Relaxed structures: SbTeBr

In SbTeBr, a fraction x of the Te atoms was replaced by Se. Every composition used one cell of 12 atoms with 4 of these sites, and the atoms and the lattice relaxed.

SbTeBr (P3m1), relaxed in HSE06+D3 (VASP):
{"group": "P3m1", "cell": {"a": 4.175, "c": 6.621}, "sites": [["Br", "1c", "2/3", "1/3", 0.7258], ["Sb", "1a", 0, 0, 0.0016], ["Te", "1b", "1/3", "2/3", 0.257]]}

SbTeBr (P3m1), relaxed in rVV10 (our DFT code):
{"group": "P3m1", "cell": {"a": 4.265, "c": 6.452}, "sites": [["Br", "1c", "2/3", "1/3", 0.292], ["Sb", "1b", "1/3", "2/3", 0.9955], ["Te", "1a", 0, 0, 0.728]]}

SbTeBr (P3m1), relaxed in optB86b-vdW (VASP):
{"group": "P3m1", "cell": {"a": 4.189, "c": 6.503}, "sites": [["Br", "1b", "1/3", "2/3", 0.2867], ["Sb", "1c", "2/3", "1/3", 0.9977], ["Te", "1a", 0, 0, 0.7311]]}

SbTeBr (P3m1), relaxed in SCAN+rVV10 (VASP):
{"group": "P3m1", "cell": {"a": 4.176, "c": 6.56}, "sites": [["Br", "1b", "1/3", "2/3", 0.284], ["Sb", "1c", "2/3", "1/3", 0.9966], ["Te", "1a", 0, 0, 0.735]]}

SbTeBr (P3m1), relaxed in LDA (CP2K):
{"group": "P3m1", "cell": {"a": 4.154, "c": 6.286}, "sites": [["Br", "1c", "2/3", "1/3", 0.7067], ["Sb", "1b", "1/3", "2/3", 0.0035], ["Te", "1a", 0, 0, 0.2742]]}

Sb4Te3SeBr4 (P3m1), relaxed in rVV10 (our DFT code):
{"group": "P3m1", "cell": {"a": 8.443, "c": 6.439}, "sites": [["Br", "1c", "2/3", "1/3", 0.7179], ["Br", "3d", 0.1638, 0.3276, 0.705], ["Sb", "1b", "1/3", "2/3", 0.0078], ["Sb", "3d", 0.3269, 0.1635, 0.0073], ["Se", "1a", 0, 0, 0.243], ["Te", "3d", 0.0017, 0.5008, 0.2773]]}

Sb4Te3SeBr4 (P3m1), relaxed in r2SCAN+D3(BJ) (our DFT code):
{"group": "P3m1", "cell": {"a": 8.282, "c": 6.564}, "sites": [["Br", "1c", "2/3", "1/3", 0.7271], ["Br", "3d", 0.1636, 0.3273, 0.7171], ["Sb", "1b", "1/3", "2/3", 0.0101], ["Sb", "3d", 0.3272, 0.1636, 0.0047], ["Se", "1a", 0, 0, 0.2307], ["Te", "3d", 0.0013, 0.5007, 0.2681]]}

Sb4Te3SeBr4 (P3m1), relaxed in optB86b-vdW (VASP):
{"group": "P3m1", "cell": {"a": 8.295, "c": 6.488}, "sites": [["Br", "1a", 0, 0, 0.7221], ["Br", "3d", 0.0052, 0.5026, 0.7104], ["Sb", "1c", "2/3", "1/3", 0.0053], ["Sb", "3d", 0.1696, 0.3392, 0.0054], ["Se", "1b", "1/3", "2/3", 0.2394], ["Te", "3d", 0.335, 0.1675, 0.2745]]}

Sb4Te3SeBr4 (P3m1), relaxed in SCAN+rVV10 (VASP):
{"group": "P3m1", "cell": {"a": 8.269, "c": 6.556}, "sites": [["Br", "1c", "2/3", "1/3", 0.7254], ["Br", "3d", 0.1642, 0.3284, 0.714], ["Sb", "1b", "1/3", "2/3", 0.0078], ["Sb", "3d", 0.3275, 0.1637, 0.0057], ["Se", "1a", 0, 0, 0.2347], ["Te", "3d", 0.0015, 0.5007, 0.2701]]}

Sb4Te3SeBr4 (P3m1), relaxed in LDA (CP2K):
{"group": "P3m1", "cell": {"a": 8.221, "c": 6.275}, "sites": [["Br", "1a", 0, 0, 0.2833], ["Br", "3d", 0.005, 0.5025, 0.2965], ["Sb", "1c", "2/3", "1/3", 0.9944], ["Sb", "3d", 0.1699, 0.3398, 0.993], ["Se", "1b", "1/3", "2/3", 0.7549], ["Te", "3d", 0.3351, 0.1676, 0.7204]]}

Sb2TeSeBr2 (Pm), relaxed in HSE06+D3 (VASP):
{"group": "Pm", "cell": {"a": 6.598, "b": 4.093, "c": 7.106, "beta": 90.14}, "sites": [["Br", "1a", 0.7225, 0, 0.3228], ["Br", "1b", 0.73, 0.5, 0.84], ["Sb", "1a", 0.003, 0, 0.0078], ["Sb", "1b", 0.0128, 0.5, 0.4948], ["Se", "1b", 0.2301, 0.5, 0.1706], ["Te", "1a", 0.2705, 0, 0.664]]}

Sb2TeSeBr2 (Pm), relaxed in rVV10 (our DFT code):
{"group": "Pm", "cell": {"a": 6.407, "b": 4.182, "c": 7.239, "beta": 90.28}, "sites": [["Br", "1a", 0.7014, 0, 0.3248], ["Br", "1b", 0.7144, 0.5, 0.8393], ["Sb", "1a", 0.0104, 0, 0.0067], ["Sb", "1b", 0.0105, 0.5, 0.4937], ["Se", "1b", 0.2487, 0.5, 0.1707], ["Te", "1a", 0.2833, 0, 0.6647]]}

Sb2TeSeBr2 (Pm), relaxed in r2SCAN+D3(BJ) (our DFT code):
{"group": "Pm", "cell": {"a": 6.529, "b": 4.1, "c": 7.109, "beta": 90.21}, "sites": [["Br", "1a", 0.7146, 0, 0.3229], ["Br", "1b", 0.7235, 0.5, 0.8405], ["Sb", "1a", 0.0054, 0, 0.0072], ["Sb", "1b", 0.013, 0.5, 0.4944], ["Se", "1b", 0.2367, 0.5, 0.1706], ["Te", "1a", 0.2756, 0, 0.6644]]}

Sb2TeSeBr2 (Pm), relaxed in optB86b-vdW (VASP):
{"group": "Pm", "cell": {"a": 6.456, "b": 4.11, "c": 7.113, "beta": 90.28}, "sites": [["Br", "1a", 0.7071, 0, 0.3256], ["Br", "1b", 0.7188, 0.5, 0.8386], ["Sb", "1a", 0.0088, 0, 0.0061], ["Sb", "1b", 0.0082, 0.5, 0.4943], ["Se", "1b", 0.2453, 0.5, 0.1706], ["Te", "1a", 0.2806, 0, 0.6648]]}

Sb2TeSeBr2 (Pm), relaxed in SCAN+rVV10 (VASP):
{"group": "Pm", "cell": {"a": 6.517, "b": 4.096, "c": 7.093, "beta": 90.17}, "sites": [["Br", "1a", 0.7111, 0, 0.3265], ["Br", "1b", 0.7215, 0.5, 0.8386], ["Sb", "1a", 0.0079, 0, 0.006], ["Sb", "1b", 0.0107, 0.5, 0.4944], ["Se", "1b", 0.2406, 0.5, 0.1696], ["Te", "1a", 0.277, 0, 0.6648]]}

Sb2TeSeBr2 (Pm), relaxed in LDA (CP2K):
{"group": "Pm", "cell": {"a": 6.243, "b": 4.071, "c": 7.043, "beta": 90.37}, "sites": [["Br", "1a", 0.699, 0, 0.3253], ["Br", "1b", 0.7133, 0.5, 0.8383], ["Sb", "1a", 0.0114, 0, 0.0066], ["Sb", "1b", 0.0082, 0.5, 0.4936], ["Se", "1b", 0.2514, 0.5, 0.1713], ["Te", "1a", 0.2854, 0, 0.6648]]}

Sb4TeSe3Br4 (P3m1), relaxed in rVV10 (our DFT code):
{"group": "P3m1", "cell": {"a": 8.283, "c": 6.358}, "sites": [["Br", "1b", "1/3", "2/3", 0.3016], ["Br", "3d", 0.3432, 0.1716, 0.2901], ["Sb", "1c", "2/3", "1/3", 0.9876], ["Sb", "3d", 0.1701, 0.3401, 0.9861], ["Se", "3d", 0.005, 0.5025, 0.7451], ["Te", "1a", 0, 0, 0.7094]]}

Sb4TeSe3Br4 (P3m1), relaxed in r2SCAN+D3(BJ) (our DFT code):
{"group": "P3m1", "cell": {"a": 8.141, "c": 6.468}, "sites": [["Br", "1b", "1/3", "2/3", 0.285], ["Br", "3d", 0.3496, 0.1748, 0.2815], ["Sb", "1c", "2/3", "1/3", 0.0008], ["Sb", "3d", 0.1706, 0.3412, 0.9831], ["Se", "3d", 0.0078, 0.5039, 0.7564], ["Te", "1a", 0, 0, 0.7135]]}

Sb4TeSe3Br4 (P3m1), relaxed in optB86b-vdW (VASP):
{"group": "P3m1", "cell": {"a": 8.141, "c": 6.403}, "sites": [["Br", "1b", "1/3", "2/3", 0.2959], ["Br", "3d", 0.3424, 0.1712, 0.2855], ["Sb", "1c", "2/3", "1/3", 0.9885], ["Sb", "3d", 0.1697, 0.3394, 0.9883], ["Se", "3d", 0.0049, 0.5024, 0.7483], ["Te", "1a", 0, 0, 0.7119]]}

Sb4TeSe3Br4 (P3m1), relaxed in SCAN+rVV10 (VASP):
{"group": "P3m1", "cell": {"a": 8.117, "c": 6.471}, "sites": [["Br", "1b", "1/3", "2/3", 0.709], ["Br", "3d", 0.3251, 0.1626, 0.7181], ["Sb", "1a", 0, 0, 0.0084], ["Sb", "3d", 0.0061, 0.503, 0.0136], ["Se", "3d", 0.1689, 0.3377, 0.2468], ["Te", "1c", "2/3", "1/3", 0.2848]]}

Sb4TeSe3Br4 (P3m1), relaxed in LDA (CP2K):
{"group": "P3m1", "cell": {"a": 8.056, "c": 6.189}, "sites": [["Br", "1c", "2/3", "1/3", 0.3056], ["Br", "3d", 0.1711, 0.3422, 0.2918], ["Sb", "1b", "1/3", "2/3", 0.9841], ["Sb", "3d", 0.34, 0.17, 0.9879], ["Se", "3d", 0.5025, 0.0051, 0.7419], ["Te", "1a", 0, 0, 0.7078]]}

SbSeBr (P3m1), relaxed in HSE06+D3 (VASP):
{"group": "P3m1", "cell": {"a": 4.016, "c": 6.498}, "sites": [["Br", "1b", "1/3", "2/3", 0.7242], ["Sb", "1c", "2/3", "1/3", 0.0142], ["Se", "1a", 0, 0, 0.2459]]}

SbSeBr (P3m1), relaxed in rVV10 (our DFT code):
{"group": "P3m1", "cell": {"a": 4.098, "c": 6.3}, "sites": [["Br", "1c", "2/3", "1/3", 0.7056], ["Sb", "1a", 0, 0, 0.0167], ["Se", "1b", "1/3", "2/3", 0.2622]]}

SbSeBr (P3m1), relaxed in optB86b-vdW (VASP):
{"group": "P3m1", "cell": {"a": 4.03, "c": 6.344}, "sites": [["Br", "1b", "1/3", "2/3", 0.7103], ["Sb", "1c", "2/3", "1/3", 0.0148], ["Se", "1a", 0, 0, 0.2592]]}

SbSeBr (P3m1), relaxed in SCAN+rVV10 (VASP):
{"group": "P3m1", "cell": {"a": 4.018, "c": 6.402}, "sites": [["Br", "1c", "2/3", "1/3", 0.7139], ["Sb", "1a", 0, 0, 0.0154], ["Se", "1b", "1/3", "2/3", 0.2551]]}

SbSeBr (P3m1), relaxed in LDA (CP2K):
{"group": "P3m1", "cell": {"a": 3.986, "c": 6.121}, "sites": [["Br", "1c", "2/3", "1/3", 0.7024], ["Sb", "1b", "1/3", "2/3", 0.0163], ["Se", "1a", 0, 0, 0.2657]]}
